Relaxed surfaces of TiSeTe (P21/m)

Miller indices refer to the conventional cell with roughly a = 6.3 Å, b = 3.7 Å, c = 6.6 Å, beta = 92.0°. A slab's termination, or an adsorbate's site, needn't be the most stable one. Unless it was free, the lattice is the bulk crystal's, which may come from another functional.

A (001) slab (4 Se, 4 Te and 4 Ti atoms), relaxed in r2SCAN+rVV10:
12
Lattice="3.6481 0 0 0 6.3558 0 0 0 24.6428" pbc="T T F"
Te 0.912 5.848 7.312
Se 2.736 2.644 7.554
Ti 0.912 1.685 9.026
Ti 2.736 4.688 9.077
Se 0.912 3.727 10.549
Te 2.736 0.526 10.769
Te 0.912 5.588 13.873
Se 2.736 2.387 14.094
Ti 0.912 1.425 15.565
Ti 2.736 4.428 15.617
Se 0.912 3.47 17.089
Te 2.736 0.265 17.331
